Relaxed structures from a DFT study of C on Ga's site at the As core of the 30° Shockley partial in GaAs (F-43m)

They can include metastable forms and reference structures, such as a clean host or a free molecule. Learned potentials proposed many of the starting structures, and made any amorphous part.

The defect in the dipole's cell (As288CGa287), relaxed in r2SCAN:
576
Lattice="21.4436 -19.6645 0.9696 20.3312 19.6645 -0.8532 0 0 16.0337" pbc="T T T"
As 12.497 9.396 -0.359
Ga 28.73 10.229 -0.286
As 17.184 6.123 -0.184
As 24.152 6.128 -0.154
Ga 19.507 6.94 -0.153
Ga 26.457 6.945 -0.207
As 19.495 9.398 -0.166
As 26.431 9.4 -0.209
Ga 14.829 10.209 -0.234
Ga 21.815 10.218 -0.161
As 14.86 12.672 -0.205
Ga 24.154 13.502 -0.157
Ga 17.234 3.667 -0.119
Ga 24.216 3.674 -0.1
As 21.836 12.677 -0.127
Ga 17.192 13.486 -0.134
As 24.258 15.957 -0.107
As 17.261 15.943 -0.046
Ga 19.593 16.776 -0.022
Ga 15.041 0.4 0.067
As 10.506 -3.618 0.237
Ga 12.87 -2.863 0.22
Ga 26.858 -2.862 0.237
As 12.723 -0.428 0.182
As 29.298 -6.938 0.405
Ga 10.652 -6.118 0.429
As 31.646 -3.586 0.396
Ga 31.627 -6.07 0.497
As 8.387 -6.997 0.607
Ga 6.27 -2.879 0.712
Ga 34.004 -2.808 0.862
As 6.328 -0.43 0.93
Ga 4.031 0.423 0.966
As 41.196 -0.424 1.104
Ga 38.916 0.418 1.168
As 4.248 2.876 1.209
As 34.164 -0.365 1.287
Ga 6.613 3.652 1.269
As 6.651 6.121 1.371
Ga 34.488 3.75 1.511
As 34.526 6.193 1.543
Ga 8.99 6.918 1.556
Ga 11.331 10.249 1.617
As 11.381 2.781 1.713
As 32.189 2.994 1.678
As 13.676 6.109 1.727
Ga 29.908 6.996 1.671
As 29.891 9.435 1.692
Ga 13.716 3.642 1.809
Ga 27.676 3.679 1.85
As 27.62 6.137 1.789
Ga 16.006 6.933 1.806
As 16.001 9.395 1.783
As 22.961 9.389 1.841
Ga 18.327 10.212 1.835
Ga 25.269 10.201 1.806
As 25.262 12.65 1.841
As 18.427 2.854 1.902
As 25.378 2.856 1.91
Ga 20.738 3.669 1.915
As 20.677 6.123 1.858
Ga 22.988 6.936 1.851
As 18.351 12.672 1.871
Ga 20.675 13.493 1.885
Ga 23.079 16.787 1.931
As 16.289 -0.423 2.04
As 23.213 -0.421 2.046
As 30.041 -0.41 1.954
Ga 18.578 0.403 2.029
Ga 25.514 0.401 2.009
As 20.749 15.95 1.961
As 18.728 -16.783 2.215
Ga 21.043 -15.954 2.182
As 14.046 -3.71 2.226
As 21.035 -3.685 2.188
Ga 16.357 -2.874 2.171
Ga 23.35 -2.873 2.192
As 21.107 -13.498 2.259
Ga 16.499 -12.666 2.315
Ga 23.429 -12.68 2.27
As 16.501 -10.216 2.337
As 23.451 -10.224 2.296
Ga 18.811 -9.404 2.293
Ga 25.78 -9.42 2.343
As 18.786 -6.951 2.273
As 25.769 -6.96 2.312
Ga 14.149 -6.155 2.323
Ga 21.099 -6.139 2.258
As 28.05 -3.681 2.286
Ga 30.373 -2.824 2.323
Ga 11.614 0.375 2.255
Ga 11.867 -9.423 2.414
As 11.847 -6.973 2.396
Ga 28.096 -6.138 2.382
Ga 32.167 0.654 2.381
As 30.454 -10.266 2.486
As 32.797 -6.937 2.536
Ga 9.501 -2.97 2.53
Ga 7.235 -6.215 2.636
As 7.232 -3.78 2.726
Ga 35.139 -6.152 2.757
As 35.196 -3.692 2.845
Ga 37.553 -2.89 2.937
As 2.838 -0.411 2.942
Ga 0.55 0.421 3.014
Ga 7.347 0.434 3.011
As 37.782 -0.435 3.156
As 9.518 -0.609 3.267
Ga 35.5 0.369 3.259
As 7.761 2.853 3.314
As 35.614 2.86 3.468
Ga 10.156 3.594 3.641
As 10.158 6.077 3.604
Ga 33.37 7.019 3.556
Ga 31.083 3.85 3.692
As 31.048 6.266 3.682
Ga 12.49 6.93 3.703
As 12.497 9.406 3.65
Ga 28.731 10.211 3.722
As 14.947 2.851 3.843
As 28.839 2.863 3.842
As 17.195 6.131 3.824
Ga 26.459 6.942 3.8
As 19.491 9.396 3.843
As 26.427 9.391 3.798
Ga 14.83 10.22 3.775
Ga 21.806 10.21 3.85
As 14.855 12.685 3.805
As 21.909 2.85 3.931
Ga 17.258 3.679 3.889
Ga 24.212 3.666 3.908
As 24.153 6.121 3.853
Ga 19.513 6.941 3.856
As 21.813 12.665 3.885
Ga 17.189 13.491 3.878
Ga 24.123 13.482 3.861
As 24.154 15.936 3.937
Ga 22.042 0.397 4.037
Ga 28.911 0.38 3.978
As 17.254 15.949 3.97
Ga 19.588 16.781 3.985
As 12.961 -0.457 4.137
As 19.742 -0.416 4.052
As 26.626 -0.423 4.056
Ga 15.205 0.411 4.051
As 22.19 -16.782 4.176
Ga 17.576 -15.959 4.236
Ga 24.526 -15.956 4.188
As 17.535 -3.684 4.191
As 24.525 -3.693 4.222
Ga 19.847 -2.868 4.171
As 17.638 -13.5 4.306
As 24.59 -13.499 4.272
Ga 19.95 -12.68 4.271
Ga 26.932 -12.709 4.342
As 19.964 -10.223 4.297
Ga 15.339 -9.401 4.346
Ga 22.283 -9.41 4.296
As 15.31 -6.952 4.327
As 22.264 -6.954 4.274
Ga 17.616 -6.135 4.271
Ga 24.587 -6.147 4.299
Ga 12.974 -2.917 4.278
Ga 26.845 -2.868 4.255
As 13.028 -10.202 4.421
As 26.958 -10.239 4.358
As 29.301 -6.939 4.412
As 10.74 -3.881 4.419
As 31.662 -3.586 4.402
Ga 29.29 -9.416 4.464
Ga 10.728 -6.289 4.461
Ga 31.632 -6.071 4.503
As 8.399 -7.017 4.609
Ga 6.114 -2.882 4.749
Ga 34.044 -2.848 4.857
As 6.156 -0.421 4.939
Ga 32.249 0.651 4.866
Ga 3.917 0.442 4.994
As 41.166 -0.417 5.127
Ga 38.872 0.415 5.205
As 4.226 2.886 5.228
As 34.371 -0.432 5.285
Ga 6.596 3.671 5.317
As 6.644 6.133 5.398
Ga 34.504 3.767 5.485
As 34.526 6.212 5.544
As 32.225 2.977 5.641
Ga 8.989 6.924 5.575
Ga 11.332 10.253 5.629
As 11.43 2.801 5.705
As 13.69 6.128 5.732
Ga 29.9 7.006 5.714
As 29.891 9.44 5.719
As 9.583 -0.631 5.83
Ga 13.743 3.669 5.81
Ga 27.667 3.682 5.83
As 27.614 6.138 5.8
Ga 16.015 6.944 5.813
As 16.003 9.402 5.791
As 22.963 9.392 5.85
Ga 18.328 10.211 5.845
Ga 25.273 10.206 5.813
As 25.27 12.656 5.845
As 18.437 2.859 5.916
As 25.37 2.854 5.92
Ga 20.746 3.672 5.927
As 20.682 6.126 5.868
Ga 22.993 6.938 5.858
As 18.346 12.668 5.88
Ga 20.665 13.487 5.9
As 30.237 -0.352 5.95
Ga 25.477 0.399 6.044
As 20.715 15.942 5.982
Ga 23.025 16.781 5.965
As 16.32 -0.418 6.083
As 23.186 -0.424 6.068
Ga 11.778 0.382 6.089
Ga 18.602 0.409 6.056
As 18.718 -16.784 6.226
Ga 21.036 -15.954 6.192
As 21.013 -3.684 6.198
Ga 16.404 -2.871 6.209
Ga 23.333 -2.876 6.202
As 21.105 -13.498 6.267
Ga 16.499 -12.657 6.322
Ga 23.429 -12.68 6.279
As 16.494 -10.206 6.347
As 23.453 -10.222 6.303
Ga 18.805 -9.398 6.303
Ga 25.784 -9.416 6.35
As 25.777 -6.953 6.318
As 18.775 -6.945 6.283
Ga 14.16 -6.158 6.348
Ga 21.09 -6.137 6.268
As 14.116 -3.71 6.293
As 28.074 -3.661 6.29
Ga 30.402 -2.786 6.321
Ga 28.107 -6.125 6.388
Ga 9.583 -3.024 6.434
As 30.454 -10.261 6.498
Ga 11.88 -9.447 6.465
As 11.874 -7.015 6.473
As 32.796 -6.934 6.548
Ga 7.24 -6.187 6.627
As 7.262 -3.746 6.692
Ga 35.137 -6.149 6.777
As 35.188 -3.688 6.881
Ga 7.492 0.367 6.892
Ga 37.543 -2.876 6.959
As 2.796 -0.42 6.971
Ga 0.533 0.428 7.033
As 37.705 -0.413 7.205
Ga 35.407 0.449 7.34
As 7.812 2.804 7.306
As 35.596 2.911 7.483
Ga 10.187 3.577 7.646
As 10.168 6.067 7.607
Ga 33.37 6.998 7.58
Ga 31.083 3.727 7.679
As 31.069 6.179 7.681
Ga 12.494 6.931 7.71
As 12.5 9.407 7.659
Ga 28.726 10.246 7.727
As 28.81 2.884 7.842
As 17.194 6.133 7.833
Ga 26.458 6.944 7.812
As 26.431 9.398 7.806
Ga 14.833 10.216 7.786
As 14.861 12.678 7.815
Ga 28.992 0.438 7.915
As 14.94 2.856 7.851
As 21.912 2.853 7.946
Ga 17.253 3.678 7.899
Ga 24.215 3.673 7.92
As 24.152 6.127 7.865
Ga 19.513 6.943 7.865
As 19.493 9.399 7.853
Ga 21.809 10.214 7.858
As 21.821 12.671 7.894
Ga 17.193 13.489 7.889
Ga 24.132 13.495 7.863
As 24.181 15.948 7.937
As 26.69 -0.411 8.035
As 17.264 15.945 7.98
Ga 19.598 16.777 8.014
As 12.855 -0.432 8.142
As 19.742 -0.416 8.082
Ga 15.127 0.408 8.051
Ga 22.036 0.399 8.063
As 22.183 -16.778 8.187
Ga 17.577 -15.953 8.249
Ga 24.516 -15.949 8.204
As 17.537 -3.684 8.238
As 24.531 -3.687 8.224
Ga 19.848 -2.869 8.2
As 17.637 -13.494 8.314
As 24.587 -13.494 8.285
Ga 19.951 -12.678 8.28
As 19.965 -10.22 8.303
Ga 22.285 -9.407 8.303
As 22.266 -6.951 8.279
Ga 17.613 -6.135 8.292
Ga 24.591 -6.145 8.305
Ga 12.938 -2.887 8.285
Ga 26.854 -2.861 8.254
Ga 26.927 -12.696 8.36
As 26.956 -10.231 8.37
Ga 15.335 -9.404 8.366
As 15.307 -6.953 8.357
As 29.299 -6.937 8.422
As 31.649 -3.586 8.413
As 13.028 -10.218 8.467
Ga 29.29 -9.413 8.475
Ga 10.706 -6.177 8.47
Ga 31.628 -6.069 8.514
As 10.676 -3.75 8.509
As 8.398 -6.982 8.608
Ga 6.151 -2.862 8.726
Ga 34.008 -2.808 8.879
As 6.264 -0.408 8.894
Ga 3.99 0.422 8.961
As 41.184 -0.423 9.141
Ga 38.907 0.417 9.195
As 4.237 2.875 9.223
As 34.168 -0.365 9.306
Ga 6.611 3.643 9.302
As 6.652 6.116 9.393
Ga 34.489 3.752 9.53
As 34.526 6.196 9.565
Ga 8.993 6.915 9.577
Ga 11.332 10.249 9.637
As 9.44 -0.577 9.744
As 11.418 2.79 9.721
As 32.19 2.994 9.695
As 13.688 6.124 9.741
Ga 29.909 7.002 9.687
As 29.89 9.442 9.705
Ga 13.725 3.661 9.818
As 27.621 6.14 9.808
Ga 16.013 6.944 9.822
As 16.006 9.404 9.803
Ga 25.273 10.211 9.818
As 18.425 2.856 9.927
As 25.378 2.857 9.929
Ga 20.737 3.67 9.936
Ga 27.677 3.682 9.869
As 20.678 6.125 9.878
Ga 22.99 6.94 9.869
As 22.965 9.394 9.859
Ga 18.332 10.217 9.856
As 18.356 12.676 9.894
As 25.274 12.662 9.85
Ga 20.679 13.497 9.912
As 30.043 -0.41 9.97
Ga 25.513 0.403 10.031
As 20.762 15.953 10.005
Ga 23.096 16.788 9.992
As 16.271 -0.416 10.084
As 23.211 -0.419 10.073
Ga 11.61 0.346 10.116
Ga 18.565 0.405 10.064
As 18.725 -16.784 10.233
Ga 21.039 -15.953 10.203
As 21.034 -3.684 10.209
Ga 16.35 -2.865 10.238
Ga 23.349 -2.872 10.21
As 21.106 -13.497 10.276
Ga 16.499 -12.663 10.335
Ga 23.429 -12.679 10.29
As 23.451 -10.223 10.312
Ga 18.81 -9.401 10.313
As 25.77 -6.961 10.328
As 18.783 -6.948 10.295
Ga 21.097 -6.137 10.278
As 14.035 -3.687 10.336
As 28.051 -3.681 10.301
Ga 30.374 -2.824 10.338
As 16.5 -10.213 10.359
Ga 25.781 -9.42 10.363
Ga 14.14 -6.133 10.364
Ga 28.096 -6.138 10.398
Ga 32.17 0.653 10.398
As 30.455 -10.268 10.504
Ga 11.859 -9.39 10.482
As 11.832 -6.931 10.5
As 32.797 -6.936 10.555
Ga 7.243 -6.181 10.631
Ga 9.506 -2.829 10.57
As 7.257 -3.745 10.691
Ga 35.139 -6.151 10.777
As 35.197 -3.692 10.866
Ga 7.571 0.372 10.942
Ga 37.554 -2.891 10.961
As 2.851 -0.41 10.969
Ga 0.562 0.421 11.044
As 37.784 -0.437 11.185
Ga 35.502 0.365 11.28
As 7.789 2.822 11.321
As 35.617 2.855 11.483
Ga 10.156 3.574 11.643
As 10.165 6.065 11.619
Ga 33.371 7.018 11.58
Ga 31.085 3.851 11.708
As 31.049 6.268 11.697
Ga 12.488 6.924 11.719
As 12.498 9.403 11.669
Ga 28.733 10.208 11.732
As 17.189 6.127 11.842
Ga 26.459 6.948 11.819
As 26.429 9.399 11.812
Ga 14.829 10.218 11.795
As 14.856 12.684 11.825
As 14.921 2.844 11.86
As 28.841 2.863 11.859
Ga 17.238 3.672 11.91
Ga 24.211 3.669 11.927
As 24.154 6.125 11.871
Ga 19.51 6.943 11.875
As 19.499 9.4 11.862
Ga 21.818 10.222 11.868
As 21.84 12.68 11.905
Ga 17.19 13.491 11.9
Ga 24.156 13.509 11.874
Ga 28.914 0.381 11.995
As 21.907 2.853 11.952
As 17.258 15.949 11.995
As 24.271 15.962 11.981
Ga 19.594 16.78 12.015
As 12.81 -0.426 12.149
As 19.726 -0.413 12.086
As 26.63 -0.423 12.073
Ga 15.094 0.397 12.068
Ga 22.032 0.4 12.063
As 22.194 -16.782 12.194
Ga 24.531 -15.955 12.204
As 17.551 -3.681 12.229
As 24.53 -3.693 12.237
Ga 19.857 -2.865 12.198
Ga 17.578 -15.962 12.255
As 17.642 -13.503 12.321
As 24.593 -13.499 12.291
Ga 19.953 -12.682 12.289
As 19.969 -10.226 12.312
Ga 22.286 -9.411 12.313
As 22.268 -6.956 12.289
Ga 17.617 -6.133 12.297
Ga 24.59 -6.147 12.315
Ga 26.849 -2.869 12.271
Ga 26.938 -12.716 12.365
As 26.96 -10.244 12.377
Ga 15.341 -9.396 12.37
As 15.31 -6.947 12.355
As 29.301 -6.94 12.428
As 31.66 -3.587 12.418
Ga 12.869 -2.857 12.372
As 13.032 -10.202 12.457
Ga 29.291 -9.418 12.482
Ga 31.631 -6.072 12.521
As 8.392 -7.018 12.606
Ga 10.667 -6.16 12.55
As 10.514 -3.688 12.742
Ga 6.269 -2.828 12.744
Ga 34.041 -2.848 12.874
As 6.303 -0.38 12.921
Ga 32.248 0.65 12.882
Ga 4.022 0.434 12.974
As 41.184 -0.418 13.158
Ga 38.886 0.414 13.23
As 4.245 2.883 13.236
As 34.369 -0.433 13.304
Ga 6.621 3.637 13.324
As 6.654 6.11 13.415
Ga 34.508 3.756 13.5
As 34.534 6.197 13.555
Ga 8.991 6.916 13.585
Ga 11.331 10.249 13.645
As 11.344 2.691 13.724
As 32.226 2.976 13.658
As 13.661 6.079 13.748
Ga 29.903 7.006 13.73
As 29.888 9.443 13.733
Ga 13.671 3.599 13.822
Ga 27.669 3.684 13.846
As 27.616 6.141 13.816
Ga 15.992 6.917 13.829
As 15.996 9.384 13.808
Ga 25.301 10.242 13.83
As 18.425 2.859 13.934
As 25.373 2.856 13.935
Ga 20.74 3.674 13.945
As 20.685 6.132 13.885
Ga 22.999 6.953 13.875
As 22.985 9.415 13.866
Ga 18.324 10.204 13.861
As 18.354 12.665 13.897
As 25.324 12.713 13.86
Ga 20.677 13.491 13.914
As 9.417 -1.041 13.963
As 30.238 -0.353 13.967
As 20.751 15.947 13.998
Ga 23.075 16.786 13.972
As 16.24 -0.411 14.108
As 23.191 -0.424 14.083
Ga 11.528 0.214 14.144
Ga 18.547 0.407 14.077
Ga 25.481 0.4 14.059
As 18.723 -16.785 14.244
Ga 21.042 -15.958 14.209
As 21.031 -3.686 14.214
Ga 16.394 -2.859 14.227
Ga 23.345 -2.876 14.219
As 21.108 -13.501 14.285
Ga 16.504 -12.663 14.336
Ga 23.432 -12.683 14.296
As 23.455 -10.224 14.32
Ga 18.814 -9.403 14.318
As 18.787 -6.951 14.297
As 25.779 -6.954 14.334
Ga 21.099 -6.139 14.284
As 14.1 -3.694 14.309
As 28.075 -3.662 14.307
Ga 30.402 -2.787 14.338
As 16.504 -10.214 14.359
Ga 25.785 -9.416 14.365
Ga 14.15 -6.145 14.368
Ga 28.108 -6.126 14.404
As 30.454 -10.268 14.514
Ga 11.87 -9.427 14.483
As 11.854 -6.981 14.499
C 9.543 -3 14.518
As 32.794 -6.937 14.566
Ga 7.325 -6.157 14.635
As 7.577 -3.671 14.672
Ga 35.134 -6.15 14.794
As 35.183 -3.689 14.898
Ga 37.535 -2.877 14.974
As 2.881 -0.415 14.974
Ga 7.588 0.264 14.996
Ga 0.593 0.422 15.046
As 37.704 -0.415 15.221
As 7.811 2.751 15.329
Ga 35.407 0.448 15.357
As 35.598 2.907 15.501
Ga 10.153 3.569 15.645
As 10.163 6.058 15.625
Ga 33.375 6.98 15.583
Ga 31.083 3.725 15.695
As 31.069 6.177 15.696
Ga 12.488 6.917 15.724
Ga 28.994 0.437 15.931
As 14.909 2.843 15.866
As 28.81 2.882 15.858
As 26.693 -0.412 16.049
As 21.912 2.853 15.959
As 19.739 -0.418 16.079
Ga 22.034 0.4 16.069
As 22.198 -16.781 16.202
Ga 24.53 -15.955 16.212
As 17.556 -3.69 16.231
As 24.536 -3.688 16.242
Ga 19.861 -2.87 16.207
Ga 17.579 -15.955 16.266
As 17.639 -13.497 16.33
As 24.593 -13.499 16.301
Ga 19.953 -12.681 16.296
As 19.97 -10.224 16.32
Ga 22.288 -9.409 16.32
As 22.27 -6.953 16.296
Ga 17.623 -6.142 16.299
Ga 24.594 -6.145 16.321
Ga 26.931 -12.698 16.366
As 26.956 -10.233 16.384
Ga 15.343 -9.413 16.373
As 15.319 -6.964 16.356
As 13.04 -10.242 16.454
Ga 29.29 -9.414 16.489
